Relaxed structures from a DFT study of PH3 adsorbed on bare C54-TiSi2(001)

They can include metastable forms and reference structures, such as a clean host or a free molecule. Learned potentials proposed many of the starting structures, and made any amorphous part.

A slab (3 H, 1 P, 64 Si and 32 Ti atoms), relaxed in r2SCAN+rVV10 with the first 48 atoms held:
100
Lattice="12.5473 0 0 -1.763 12.492 0 0 0 23" pbc="T T F"
Si 4.962 0.254 5
Ti 2.242 0.781 5
Si 12.07 1.307 5
Si 9.447 1.816 5
Ti 6.727 2.342 5
Si 4.008 2.869 5
Si 1.384 3.377 5
Ti 11.212 3.904 5
Si 8.493 4.43 5
Si 5.869 4.939 5
Ti 3.15 5.465 5
Si 0.43 5.992 5
Si 10.354 6.5 5
Ti 7.635 7.027 5
Si 4.915 7.553 5
Si 2.292 8.062 5
Ti -0.428 8.588 5
Si 9.4 9.115 5
Si 6.776 9.623 5
Ti 4.057 10.15 5
Si 1.337 10.676 5
Si -1.286 11.184 5
Ti 8.542 11.711 5
Si 5.822 12.238 5
Ti 0 0 7.127
Si 9.828 0.527 7.127
Si 7.204 1.035 7.127
Ti 4.485 1.562 7.127
Si 1.765 2.088 7.127
Si 11.689 2.596 7.127
Ti 8.97 3.123 7.127
Si 6.25 3.65 7.127
Si 3.627 4.158 7.127
Ti 0.907 4.684 7.127
Si 10.735 5.211 7.127
Si 8.112 5.719 7.127
Ti 5.392 6.246 7.127
Si 2.673 6.773 7.127
Si 0.049 7.281 7.127
Ti 9.877 7.808 7.127
Si 7.157 8.334 7.127
Si 4.534 8.842 7.127
Ti 1.815 9.369 7.127
Si -0.905 9.896 7.127
Si 9.019 10.404 7.127
Ti 6.299 10.931 7.127
Si 3.58 11.457 7.127
Si 0.956 11.965 7.127
Ti 6.277 0 9.247
Ti 2.695 3.122 9.248
Ti -0.881 6.246 9.245
Ti 8.087 9.368 9.246
Si 3.536 0.578 9.292
Si 0.908 1.074 9.274
Si 8.064 2.055 9.262
Si 5.429 2.543 9.29
Si -0.036 3.696 9.303
Si 9.876 4.194 9.259
Si 4.481 5.178 9.262
Si 1.851 5.669 9.292
Si 8.933 6.826 9.288
Si 6.298 7.318 9.261
Ti 3.604 7.808 9.348
Si 0.907 8.299 9.262
Si 10.822 8.79 9.288
Si 5.354 9.948 9.291
Si 2.724 10.44 9.262
Ti 0.027 10.93 9.343
Si 9.884 11.417 9.257
Si 7.245 11.911 9.291
Ti 10.757 1.563 9.353
Ti 7.179 4.684 9.35
Si 11.279 0.018 11.383
Ti 8.601 0.731 11.386
Si 3.148 1.924 11.446
Ti 0.369 2.385 11.435
Si 10.244 3.105 11.393
Si 7.726 3.165 11.396
Ti 5.034 3.861 11.388
Ti 9.335 5.519 11.387
Si 6.655 6.211 11.392
Si 4.144 6.29 11.394
Ti 1.444 6.981 11.394
Ti 5.759 8.638 11.391
Si 3.073 9.326 11.393
Si 0.558 9.417 11.392
Ti 10.421 10.098 11.39
Ti 2.183 11.755 11.397
Si -0.508 12.432 11.4
Si 5.857 1.181 11.467
Si 2.27 4.318 11.455
Si -0.472 5.079 11.475
Si 11.249 7.43 11.463
Si 8.506 8.189 11.468
Si 7.675 10.541 11.473
Si 4.921 11.315 11.471
P 0.371 2.391 14.009
H 1.412 1.729 14.699
H 0.447 3.625 14.695
H 11.849 1.845 14.763

A slab (3 H, 1 P, 64 Si and 32 Ti atoms), relaxed in r2SCAN+rVV10 with the first 48 atoms held:
100
Lattice="12.5473 0 0 -1.763 12.492 0 0 0 23" pbc="T T F"
Si 4.962 0.254 5
Ti 2.242 0.781 5
Si 12.07 1.307 5
Si 9.447 1.816 5
Ti 6.727 2.342 5
Si 4.008 2.869 5
Si 1.384 3.377 5
Ti 11.212 3.904 5
Si 8.493 4.43 5
Si 5.869 4.939 5
Ti 3.15 5.465 5
Si 0.43 5.992 5
Si 10.354 6.5 5
Ti 7.635 7.027 5
Si 4.915 7.553 5
Si 2.292 8.062 5
Ti -0.428 8.588 5
Si 9.4 9.115 5
Si 6.776 9.623 5
Ti 4.057 10.15 5
Si 1.337 10.676 5
Si -1.286 11.184 5
Ti 8.542 11.711 5
Si 5.822 12.238 5
Ti 0 0 7.127
Si 9.828 0.527 7.127
Si 7.204 1.035 7.127
Ti 4.485 1.562 7.127
Si 1.765 2.088 7.127
Si 11.689 2.596 7.127
Ti 8.97 3.123 7.127
Si 6.25 3.65 7.127
Si 3.627 4.158 7.127
Ti 0.907 4.684 7.127
Si 10.735 5.211 7.127
Si 8.112 5.719 7.127
Ti 5.392 6.246 7.127
Si 2.673 6.773 7.127
Si 0.049 7.281 7.127
Ti 9.877 7.808 7.127
Si 7.157 8.334 7.127
Si 4.534 8.842 7.127
Ti 1.815 9.369 7.127
Si -0.905 9.896 7.127
Si 9.019 10.404 7.127
Ti 6.299 10.931 7.127
Si 3.58 11.457 7.127
Si 0.956 11.965 7.127
Ti 6.277 0 9.247
Ti 2.699 3.123 9.242
Ti -0.879 6.245 9.247
Ti 8.086 9.368 9.246
Si 3.535 0.577 9.29
Si 0.905 1.081 9.282
Si 8.064 2.055 9.261
Si 5.43 2.543 9.289
Si -0.031 3.692 9.317
Si 9.881 4.196 9.256
Ti 7.18 4.684 9.349
Si 4.482 5.182 9.26
Si 1.851 5.671 9.291
Si 8.933 6.825 9.289
Si 6.299 7.318 9.26
Ti 3.604 7.809 9.347
Si 0.906 8.3 9.263
Si 10.823 8.788 9.289
Si 5.352 9.948 9.29
Si 2.723 10.44 9.262
Ti 0.025 10.932 9.343
Si 9.885 11.417 9.256
Si 7.243 11.912 9.29
Ti 10.755 1.563 9.35
Si 11.263 0.013 11.374
Ti 8.596 0.732 11.384
Si 3.167 1.933 11.437
Si 10.227 3.097 11.375
Si 7.71 3.161 11.396
Ti 5.039 3.867 11.384
Si 2.29 4.331 11.438
Ti 9.336 5.517 11.389
Si 6.657 6.214 11.392
Si 4.144 6.293 11.393
Ti 1.442 6.981 11.395
Ti 5.756 8.638 11.39
Si 3.068 9.326 11.392
Si 0.553 9.419 11.393
Ti 10.415 10.097 11.39
Ti 2.18 11.756 11.397
Si -0.518 12.424 11.396
Si 5.851 1.18 11.468
Ti 0.389 2.393 11.467
Si -0.476 5.08 11.48
Si 11.244 7.435 11.462
Si 8.504 8.187 11.467
Si 7.666 10.541 11.472
Si 4.919 11.313 11.47
H 11.926 1.676 13.583
H 1.254 2.654 13.555
P 0.253 2.292 14.543
H -0.401 3.551 14.454

A slab (3 H, 1 P, 64 Si and 32 Ti atoms), relaxed in r2SCAN+rVV10 with the first 48 atoms held:
100
Lattice="12.5473 0 0 -1.763 12.492 0 0 0 23" pbc="T T F"
Si 4.962 0.254 5
Ti 2.242 0.781 5
Si 12.07 1.307 5
Si 9.447 1.816 5
Ti 6.727 2.342 5
Si 4.008 2.869 5
Si 1.384 3.377 5
Ti 11.212 3.904 5
Si 8.493 4.43 5
Si 5.869 4.939 5
Ti 3.15 5.465 5
Si 0.43 5.992 5
Si 10.354 6.5 5
Ti 7.635 7.027 5
Si 4.915 7.553 5
Si 2.292 8.062 5
Ti -0.428 8.588 5
Si 9.4 9.115 5
Si 6.776 9.623 5
Ti 4.057 10.15 5
Si 1.337 10.676 5
Si -1.286 11.184 5
Ti 8.542 11.711 5
Si 5.822 12.238 5
Ti 0 0 7.127
Si 9.828 0.527 7.127
Si 7.204 1.035 7.127
Ti 4.485 1.562 7.127
Si 1.765 2.088 7.127
Si 11.689 2.596 7.127
Ti 8.97 3.123 7.127
Si 6.25 3.65 7.127
Si 3.627 4.158 7.127
Ti 0.907 4.684 7.127
Si 10.735 5.211 7.127
Si 8.112 5.719 7.127
Ti 5.392 6.246 7.127
Si 2.673 6.773 7.127
Si 0.049 7.281 7.127
Ti 9.877 7.808 7.127
Si 7.157 8.334 7.127
Si 4.534 8.842 7.127
Ti 1.815 9.369 7.127
Si -0.905 9.896 7.127
Si 9.019 10.404 7.127
Ti 6.299 10.931 7.127
Si 3.58 11.457 7.127
Si 0.956 11.965 7.127
Ti 11.648 6.261 9.227
Ti 8.085 9.365 9.239
Si 3.533 0.538 9.268
Si 0.911 1.064 9.303
Si 8.071 2.052 9.274
Si 5.455 2.538 9.29
Ti 2.722 3.112 9.346
Si -0.037 3.706 9.325
Si 9.887 4.176 9.253
Si 4.486 5.188 9.265
Si 1.845 5.702 9.26
Si 8.932 6.822 9.285
Si 6.299 7.324 9.253
Ti 3.608 7.808 9.33
Si 0.889 8.312 9.253
Si 10.814 8.811 9.285
Si 5.356 9.941 9.285
Si 2.742 10.413 9.251
Ti 0.026 10.928 9.308
Si 9.871 11.433 9.259
Si 7.245 11.923 9.286
Ti 4.514 12.488 9.255
Ti 10.758 1.567 9.353
Ti 7.192 4.68 9.368
Si 11.285 0.055 11.367
Ti 8.557 0.701 11.396
Si 7.79 3.158 11.418
Ti 5.083 3.89 11.359
Si 2.048 4.504 11.355
Ti 9.383 5.5 11.366
Si 6.682 6.249 11.382
Si 4.142 6.31 11.399
Ti 1.407 7.019 11.39
Si 11.219 7.486 11.425
Ti 5.786 8.653 11.391
Si 3.067 9.266 11.368
Si 0.523 9.465 11.361
Ti 10.395 10.112 11.402
Si 7.685 10.569 11.439
Si 4.893 11.277 11.45
Ti 2.175 11.697 11.368
Si -0.451 12.385 11.4
Si 5.815 1.169 11.499
Ti 0.34 2.374 11.506
Si 10.352 3.046 11.469
Si -0.537 5.145 11.476
Si 8.533 8.175 11.458
Si 3.35 1.813 11.57
H 11.308 2.536 12.7
P 2.029 2.2 13.402
H 2.197 1.079 14.255
H 2.461 3.224 14.288

A slab (3 H, 1 P, 64 Si and 32 Ti atoms), relaxed in rev-vdW-DF2 with the first 48 atoms held:
100
Lattice="12.6175 0 0 -1.7729 12.5619 0 0 0 23.1288" pbc="T T F"
Si 4.99 0.255 5.028
Ti 2.255 0.785 5.028
Si 12.138 1.314 5.028
Si 9.5 1.826 5.028
Ti 6.765 2.355 5.028
Si 4.03 2.885 5.028
Si 1.392 3.396 5.028
Ti 11.275 3.926 5.028
Si 8.541 4.455 5.028
Si 5.902 4.967 5.028
Ti 3.168 5.496 5.028
Si 0.432 6.026 5.028
Si 10.412 6.536 5.028
Ti 7.678 7.066 5.028
Si 4.942 7.595 5.028
Si 2.305 8.107 5.028
Ti -0.43 8.636 5.028
Si 9.453 9.166 5.028
Si 6.814 9.677 5.028
Ti 4.08 10.207 5.028
Si 1.344 10.736 5.028
Si -1.293 11.247 5.028
Ti 8.59 11.777 5.028
Si 5.855 12.306 5.028
Ti 0 0 7.167
Si 9.883 0.53 7.167
Si 7.244 1.041 7.167
Ti 4.51 1.571 7.167
Si 1.775 2.1 7.167
Si 11.755 2.611 7.167
Ti 9.02 3.141 7.167
Si 6.285 3.67 7.167
Si 3.647 4.181 7.167
Ti 0.912 4.71 7.167
Si 10.795 5.24 7.167
Si 8.157 5.751 7.167
Ti 5.422 6.281 7.167
Si 2.688 6.811 7.167
Si 0.049 7.322 7.167
Ti 9.932 7.852 7.167
Si 7.197 8.381 7.167
Si 4.559 8.892 7.167
Ti 1.825 9.421 7.167
Si -0.91 9.951 7.167
Si 9.069 10.462 7.167
Ti 6.334 10.992 7.167
Si 3.6 11.521 7.167
Si 0.961 12.032 7.167
Si 3.569 0.575 9.34
Si 0.912 1.068 9.314
Si 8.113 2.068 9.312
Si 5.452 2.565 9.348
Ti 2.712 3.141 9.303
Si -0.031 3.72 9.339
Si 9.926 4.208 9.315
Si 4.513 5.209 9.324
Si 1.858 5.705 9.341
Ti 11.727 6.282 9.298
Si 8.988 6.862 9.34
Si 6.325 7.356 9.31
Si 0.913 8.352 9.315
Si 10.876 8.843 9.341
Ti 8.135 9.422 9.299
Si 5.392 9.999 9.338
Si 2.734 10.491 9.315
Si 9.937 11.491 9.314
Si 7.278 11.982 9.338
Ti 4.537 12.56 9.296
Ti 10.821 1.572 9.395
Ti 7.222 4.708 9.399
Ti 3.623 7.852 9.386
Ti 0.025 10.992 9.393
Ti 8.644 0.737 11.443
Ti 0.374 2.396 11.441
Ti 9.397 5.539 11.439
Si 6.699 6.242 11.449
Ti 5.795 8.681 11.445
Ti 10.468 10.165 11.445
Ti 2.206 11.813 11.448
Si 11.34 0.055 11.458
Si 5.878 1.181 11.538
Si 3.172 1.921 11.514
Si 10.281 3.081 11.462
Si 7.732 3.175 11.46
Ti 5.045 3.888 11.478
Si 2.246 4.366 11.505
Si -0.458 5.085 11.53
Si 4.147 6.356 11.468
Ti 1.443 7.03 11.451
Si 11.299 7.474 11.533
Si 8.571 8.23 11.533
Si 3.098 9.351 11.457
Si 0.553 9.487 11.458
Si 7.697 10.615 11.531
Si 4.969 11.364 11.527
Si -0.509 12.501 11.46
P 5.031 3.865 14.051
H 4.991 2.616 14.737
H 6.085 4.442 14.821
H 3.961 4.492 14.751

A slab (3 H, 1 P, 64 Si and 32 Ti atoms), relaxed in vdW-DF2 with the first 48 atoms held:
100
Lattice="12.8861 0 0 -1.8106 12.8293 0 0 0 23.621" pbc="T T F"
Si 5.096 0.261 5.135
Ti 2.303 0.802 5.135
Si 12.396 1.342 5.135
Si 9.702 1.865 5.135
Ti 6.909 2.405 5.135
Si 4.116 2.946 5.135
Si 1.421 3.468 5.135
Ti 11.515 4.009 5.135
Si 8.722 4.55 5.135
Si 6.028 5.072 5.135
Ti 3.235 5.613 5.135
Si 0.442 6.154 5.135
Si 10.634 6.676 5.135
Ti 7.841 7.217 5.135
Si 5.048 7.757 5.135
Si 2.354 8.28 5.135
Ti -0.44 8.82 5.135
Si 9.654 9.361 5.135
Si 6.959 9.883 5.135
Ti 4.166 10.424 5.135
Si 1.373 10.964 5.135
Si -1.321 11.486 5.135
Ti 8.773 12.027 5.135
Si 5.979 12.568 5.135
Ti 0 0 7.319
Si 10.093 0.541 7.319
Si 7.399 1.063 7.319
Ti 4.606 1.604 7.319
Si 1.813 2.144 7.319
Si 12.005 2.666 7.319
Ti 9.212 3.207 7.319
Si 6.419 3.749 7.319
Si 3.725 4.27 7.319
Ti 0.931 4.811 7.319
Si 11.025 5.352 7.319
Si 8.331 5.873 7.319
Ti 5.538 6.415 7.319
Si 2.745 6.956 7.319
Si 0.05 7.478 7.319
Ti 10.144 8.019 7.319
Si 7.35 8.559 7.319
Si 4.656 9.081 7.319
Ti 1.864 9.622 7.319
Si -0.929 10.163 7.319
Si 9.262 10.685 7.319
Ti 6.469 11.226 7.319
Si 3.677 11.766 7.319
Si 0.982 12.288 7.319
Si 8.365 2.089 9.425
Si 1.005 8.505 9.432
Si 3.799 0.504 9.48
Si 0.823 1.11 9.456
Si 5.418 2.709 9.523
Si -0.086 3.813 9.521
Si 10.177 4.222 9.53
Ti 7.402 4.796 9.523
Si 1.94 5.774 9.47
Si 9.337 6.914 9.474
Si 6.357 7.526 9.459
Si 10.985 9.108 9.503
Si 5.452 10.228 9.517
Si 2.829 10.643 9.527
Ti 0.05 11.21 9.523
Si 10.176 11.815 9.546
Si 7.467 12.192 9.472
Ti 6.46 0.035 9.583
Ti 11.025 1.612 9.585
Ti 2.764 3.167 9.575
Si 4.632 5.391 9.559
Ti -0.886 6.441 9.582
Ti 3.669 8.036 9.572
Ti 8.316 9.58 9.579
Si 2.149 0.477 11.37
Si 7.109 2.724 11.4
Si 7.703 6.904 11.368
Si -0.186 9.192 11.46
Ti 8.832 0.722 11.566
Ti 0.423 2.455 11.622
Ti 9.924 5.685 11.632
Ti 1.489 7.137 11.562
Ti 5.968 8.88 11.62
Ti 10.448 10.401 11.633
Ti 2.565 12.092 11.637
Si 11.821 0.179 11.719
Ti 4.932 4.037 11.714
Si 2.194 4.655 11.693
Si 4.454 6.653 11.688
Si 2.466 9.522 11.748
Si 7.741 11.081 11.693
Si 9.8 3.113 11.752
Si -0.273 4.952 11.779
Si 5.266 11.363 11.773
Si 2.923 2.539 12.494
Si -0.971 7.087 12.549
Si 8.451 8.964 12.527
Si 6.376 0.644 12.567
P 5.607 4.388 14.257
H 6.75 5.182 14.53
H 5.957 3.274 15.062
H 4.726 5.014 15.173

A slab (3 H, 1 P, 64 Si and 32 Ti atoms), relaxed in optB88-vdW with the first 48 atoms held:
100
Lattice="12.6778 0 0 -1.7814 12.6219 0 0 0 23.2392" pbc="T T F"
Si 5.014 0.257 5.052
Ti 2.265 0.789 5.052
Si 12.195 1.321 5.052
Si 9.545 1.835 5.052
Ti 6.797 2.366 5.052
Si 4.05 2.899 5.052
Si 1.398 3.412 5.052
Ti 11.329 3.945 5.052
Si 8.581 4.476 5.052
Si 5.93 4.99 5.052
Ti 3.183 5.522 5.052
Si 0.434 6.054 5.052
Si 10.462 6.568 5.052
Ti 7.714 7.1 5.052
Si 4.966 7.632 5.052
Si 2.316 8.146 5.052
Ti -0.433 8.677 5.052
Si 9.498 9.21 5.052
Si 6.847 9.723 5.052
Ti 4.099 10.256 5.052
Si 1.351 10.787 5.052
Si -1.299 11.3 5.052
Ti 8.631 11.833 5.052
Si 5.883 12.365 5.052
Ti 0 0 7.201
Si 9.93 0.532 7.201
Si 7.279 1.046 7.201
Ti 4.532 1.578 7.201
Si 1.783 2.11 7.201
Si 11.811 2.623 7.201
Ti 9.063 3.156 7.201
Si 6.315 3.688 7.201
Si 3.665 4.201 7.201
Ti 0.916 4.733 7.201
Si 10.847 5.265 7.201
Si 8.196 5.779 7.201
Ti 5.448 6.311 7.201
Si 2.701 6.843 7.201
Si 0.049 7.357 7.201
Ti 9.98 7.889 7.201
Si 7.231 8.421 7.201
Si 4.581 8.934 7.201
Ti 1.834 9.466 7.201
Si -0.914 9.999 7.201
Si 9.113 10.512 7.201
Ti 6.364 11.045 7.201
Si 3.617 11.576 7.201
Si 0.966 12.089 7.201
Si 8.156 2.082 9.35
Ti 2.726 3.159 9.335
Ti 11.782 6.308 9.336
Si 6.349 7.387 9.349
Ti 8.175 9.472 9.335
Ti 4.555 12.618 9.332
Si 3.585 0.589 9.387
Si 0.911 1.072 9.352
Si 5.475 2.575 9.397
Si -0.035 3.747 9.369
Si 9.968 4.234 9.359
Ti 7.257 4.731 9.438
Si 4.539 5.225 9.368
Si 1.873 5.72 9.374
Si 9.034 6.901 9.385
Ti 3.64 7.89 9.446
Si 0.923 8.393 9.353
Si 10.927 8.878 9.386
Si 5.414 10.057 9.369
Si 2.741 10.547 9.358
Ti 0.025 11.045 9.437
Si 9.989 11.541 9.357
Si 7.314 12.031 9.367
Ti 10.871 1.58 9.455
Si 11.44 0.029 11.515
Ti 8.712 0.741 11.463
Ti 0.34 2.405 11.463
Si 10.275 3.121 11.52
Si 7.728 3.154 11.51
Ti 5.062 3.894 11.527
Ti 9.454 5.588 11.477
Si 6.777 6.309 11.497
Si 4.226 6.368 11.517
Ti 1.487 7.061 11.472
Ti 5.792 8.722 11.466
Si 3.062 9.424 11.514
Si 0.524 9.489 11.509
Ti 10.511 10.194 11.479
Ti 2.22 11.889 11.483
Si -0.486 12.596 11.511
Si 5.961 1.111 11.63
Si 3.127 2.001 11.603
Si 2.225 4.378 11.558
Si -0.423 5.093 11.579
Si 11.422 7.429 11.635
Si 8.543 8.356 11.638
Si 7.7 10.686 11.578
Si 5.023 11.399 11.571
P 5.11 3.898 14.11
H 5.153 2.662 14.808
H 4.032 4.478 14.83
H 6.153 4.537 14.837

A slab (3 H, 1 P, 64 Si and 32 Ti atoms), relaxed in RPBE with the first 48 atoms held:
100
Lattice="12.7079 0 0 -1.7856 12.6519 0 0 0 23.2944" pbc="T T F"
Si 5.026 0.257 5.064
Ti 2.271 0.791 5.064
Si 12.225 1.324 5.064
Si 9.568 1.839 5.064
Ti 6.813 2.372 5.064
Si 4.059 2.906 5.064
Si 1.402 3.42 5.064
Ti 11.355 3.954 5.064
Si 8.602 4.487 5.064
Si 5.944 5.002 5.064
Ti 3.19 5.535 5.064
Si 0.435 6.069 5.064
Si 10.486 6.583 5.064
Ti 7.733 7.117 5.064
Si 4.978 7.65 5.064
Si 2.321 8.165 5.064
Ti -0.433 8.698 5.064
Si 9.52 9.232 5.064
Si 6.863 9.746 5.064
Ti 4.109 10.28 5.064
Si 1.354 10.813 5.064
Si -1.302 11.327 5.064
Ti 8.651 11.861 5.064
Si 5.896 12.395 5.064
Ti 0 0 7.218
Si 9.954 0.534 7.218
Si 7.296 1.048 7.218
Ti 4.542 1.582 7.218
Si 1.788 2.115 7.218
Si 11.839 2.629 7.218
Ti 9.085 3.163 7.218
Si 6.33 3.697 7.218
Si 3.673 4.211 7.218
Ti 0.919 4.744 7.218
Si 10.872 5.278 7.218
Si 8.216 5.792 7.218
Ti 5.461 6.326 7.218
Si 2.707 6.86 7.218
Si 0.05 7.374 7.218
Ti 10.003 7.908 7.218
Si 7.249 8.441 7.218
Si 4.592 8.955 7.218
Ti 1.838 9.489 7.218
Si -0.917 10.023 7.218
Si 9.134 10.537 7.218
Ti 6.38 11.071 7.218
Si 3.626 11.604 7.218
Si 0.968 12.118 7.218
Ti 6.354 -0.001 9.359
Si 3.588 0.581 9.409
Si 0.919 1.078 9.38
Si 8.166 2.084 9.377
Si 5.495 2.586 9.427
Ti 2.73 3.163 9.368
Si -0.036 3.75 9.408
Si 10 4.242 9.38
Si 4.545 5.238 9.396
Si 1.879 5.745 9.407
Ti 11.812 6.327 9.361
Si 9.047 6.912 9.41
Si 6.374 7.409 9.375
Si 0.917 8.41 9.38
Si 10.959 8.905 9.412
Ti 8.193 9.49 9.361
Si 5.426 10.073 9.408
Si 2.757 10.567 9.38
Si 10.005 11.571 9.379
Si 7.334 12.067 9.408
Ti 10.898 1.583 9.462
Ti 7.275 4.742 9.463
Ti 3.649 7.906 9.455
Ti 0.025 11.071 9.46
Si 11.421 0.044 11.532
Ti 8.702 0.744 11.527
Ti 0.372 2.412 11.523
Si 10.35 3.112 11.534
Si 7.788 3.196 11.533
Ti 9.47 5.58 11.525
Si 6.753 6.295 11.523
Si 4.183 6.391 11.539
Ti 1.451 7.079 11.533
Ti 5.842 8.743 11.528
Si 3.118 9.428 11.531
Si 0.557 9.544 11.532
Ti 10.539 10.236 11.53
Ti 2.225 11.899 11.531
Si -0.514 12.602 11.535
Si 5.918 1.192 11.61
Si 3.193 1.925 11.587
Ti 5.072 3.912 11.593
Si 2.243 4.404 11.576
Si -0.456 5.119 11.604
Si 11.378 7.53 11.607
Si 8.634 8.288 11.607
Si 7.747 10.696 11.605
Si 5.01 11.44 11.6
P 5.048 3.887 14.221
H 5.026 2.643 14.914
H 3.966 4.494 14.92
H 6.086 4.482 15.001

The free adsorbate (3 H and 1 P atoms), relaxed in optB88-vdW:
4
pbc="F F F"
P -0.494 -0.085 -0.306
H 0.755 -0.677 -0.656
H 0.093 1.198 -0.107
H -0.354 -0.437 1.068

A slab (3 H, 1 P, 64 Si and 32 Ti atoms), relaxed in rev-vdW-DF2 with the first 48 atoms held:
100
Lattice="12.6175 0 0 -1.7729 12.5619 0 0 0 23.1288" pbc="T T F"
Si 4.99 0.255 5.028
Ti 2.255 0.785 5.028
Si 12.138 1.314 5.028
Si 9.5 1.826 5.028
Ti 6.765 2.355 5.028
Si 4.03 2.885 5.028
Si 1.392 3.396 5.028
Ti 11.275 3.926 5.028
Si 8.541 4.455 5.028
Si 5.902 4.967 5.028
Ti 3.168 5.496 5.028
Si 0.432 6.026 5.028
Si 10.412 6.536 5.028
Ti 7.678 7.066 5.028
Si 4.942 7.595 5.028
Si 2.305 8.107 5.028
Ti -0.43 8.636 5.028
Si 9.453 9.166 5.028
Si 6.814 9.677 5.028
Ti 4.08 10.207 5.028
Si 1.344 10.736 5.028
Si -1.293 11.247 5.028
Ti 8.59 11.777 5.028
Si 5.855 12.306 5.028
Ti 0 0 7.167
Si 9.883 0.53 7.167
Si 7.244 1.041 7.167
Ti 4.51 1.571 7.167
Si 1.775 2.1 7.167
Si 11.755 2.611 7.167
Ti 9.02 3.141 7.167
Si 6.285 3.67 7.167
Si 3.647 4.181 7.167
Ti 0.912 4.71 7.167
Si 10.795 5.24 7.167
Si 8.157 5.751 7.167
Ti 5.422 6.281 7.167
Si 2.688 6.811 7.167
Si 0.049 7.322 7.167
Ti 9.932 7.852 7.167
Si 7.197 8.381 7.167
Si 4.559 8.892 7.167
Ti 1.825 9.421 7.167
Si -0.91 9.951 7.167
Si 9.069 10.462 7.167
Ti 6.334 10.992 7.167
Si 3.6 11.521 7.167
Si 0.961 12.032 7.167
Si 3.56 0.537 9.314
Si 8.121 2.073 9.327
Si 5.48 2.556 9.341
Si 9.936 4.198 9.302
Si 4.514 5.22 9.315
Si 1.848 5.732 9.312
Ti 11.715 6.295 9.28
Si 8.99 6.854 9.333
Si 6.329 7.357 9.305
Si 0.9 8.364 9.307
Si 10.866 8.861 9.332
Ti 8.132 9.417 9.295
Si 5.395 9.992 9.332
Si 2.751 10.464 9.304
Si 9.932 11.505 9.312
Si 7.278 11.994 9.333
Ti 4.536 12.56 9.309
Si 0.913 1.07 9.357
Ti 10.817 1.575 9.398
Ti 2.74 3.127 9.396
Si -0.031 3.722 9.375
Ti 7.231 4.707 9.409
Ti 3.628 7.852 9.376
Ti 0.025 10.988 9.355
Si 11.349 0.072 11.437
Ti 8.602 0.719 11.447
Ti 5.101 3.924 11.415
Si 2.064 4.521 11.425
Ti 9.443 5.52 11.42
Si 6.727 6.263 11.447
Ti 1.405 7.058 11.44
Ti 5.823 8.692 11.443
Si 3.087 9.3 11.442
Si 0.522 9.537 11.432
Ti 2.206 11.765 11.417
Si 10.403 3.035 11.53
Si 7.804 3.196 11.482
Si -0.541 5.165 11.545
Si 4.152 6.361 11.459
Si 11.275 7.534 11.49
Si 8.599 8.197 11.516
Ti 10.443 10.173 11.45
Si 7.698 10.656 11.489
Si 4.948 11.323 11.502
Si -0.434 12.444 11.463
Si 5.856 1.198 11.56
Si 3.381 1.829 11.635
Ti 0.343 2.38 11.557
H 11.394 2.535 12.758
P 2.029 2.211 13.466
H 2.211 1.079 14.319
H 2.463 3.238 14.364

A slab (3 H, 1 P, 64 Si and 32 Ti atoms), relaxed in vdW-DF2 with the first 48 atoms held:
100
Lattice="12.8861 0 0 -1.8106 12.8293 0 0 0 23.621" pbc="T T F"
Si 5.096 0.261 5.135
Ti 2.303 0.802 5.135
Si 12.396 1.342 5.135
Si 9.702 1.865 5.135
Ti 6.909 2.405 5.135
Si 4.116 2.946 5.135
Si 1.421 3.468 5.135
Ti 11.515 4.009 5.135
Si 8.722 4.55 5.135
Si 6.028 5.072 5.135
Ti 3.235 5.613 5.135
Si 0.442 6.154 5.135
Si 10.634 6.676 5.135
Ti 7.841 7.217 5.135
Si 5.048 7.757 5.135
Si 2.354 8.28 5.135
Ti -0.44 8.82 5.135
Si 9.654 9.361 5.135
Si 6.959 9.883 5.135
Ti 4.166 10.424 5.135
Si 1.373 10.964 5.135
Si -1.321 11.486 5.135
Ti 8.773 12.027 5.135
Si 5.979 12.568 5.135
Ti 0 0 7.319
Si 10.093 0.541 7.319
Si 7.399 1.063 7.319
Ti 4.606 1.604 7.319
Si 1.813 2.144 7.319
Si 12.005 2.666 7.319
Ti 9.212 3.207 7.319
Si 6.419 3.749 7.319
Si 3.725 4.27 7.319
Ti 0.931 4.811 7.319
Si 11.025 5.352 7.319
Si 8.331 5.873 7.319
Ti 5.538 6.415 7.319
Si 2.745 6.956 7.319
Si 0.05 7.478 7.319
Ti 10.144 8.019 7.319
Si 7.35 8.559 7.319
Si 4.656 9.081 7.319
Ti 1.864 9.622 7.319
Si -0.929 10.163 7.319
Si 9.262 10.685 7.319
Ti 6.469 11.226 7.319
Si 3.677 11.766 7.319
Si 0.982 12.288 7.319
Si 5.59 2.636 9.394
Ti 6.394 0.005 9.544
Si 3.599 0.559 9.46
Ti 11.046 1.592 9.492
Si 8.233 2.232 9.491
Si -0.062 3.69 9.464
Si 10.242 4.26 9.538
Si 4.706 5.25 9.473
Si 1.886 5.859 9.451
Si 0.927 8.587 9.477
Si 11.072 9.036 9.491
Si 5.512 10.229 9.536
Si 2.837 10.614 9.496
Ti 0.017 11.218 9.528
Si 10.195 11.781 9.498
Si 7.269 12.363 9.482
Si 0.928 1.075 9.557
Ti 2.82 3.214 9.633
Ti 7.383 4.86 9.567
Ti -0.842 6.357 9.594
Si 9.156 7.018 9.561
Si 6.545 7.481 9.552
Ti 3.733 7.926 9.635
Ti 8.294 9.648 9.612
Si 8.75 12.304 11.42
Si 0.987 4.676 11.506
Ti 2.072 11.961 11.53
Ti 8.375 0.928 11.585
Ti 5.443 3.734 11.577
Si 3.479 5.61 11.583
Ti 9.797 5.618 11.632
Ti 1.375 7.232 11.6
Ti 10.668 10.435 11.618
Ti 0.203 2.303 11.711
Si 10.369 2.74 11.711
Si 5.963 6.346 11.698
Si 11.588 7.984 11.702
Ti 6.005 8.956 11.666
Si 3.138 9.487 11.682
Si 0.6 9.708 11.652
Si -0.597 12.696 11.676
Si 8.978 8.078 11.847
Si 3.367 1.764 11.908
Si 8.146 3.636 11.926
Si 4.803 11.444 11.922
Si 5.75 0.815 12.168
Si 8.157 10.152 12.488
Si -0.722 5.921 12.682
H 11.434 2.658 12.886
P 1.925 2.304 13.699
H 2.397 3.429 14.432
H 2.116 1.303 14.687
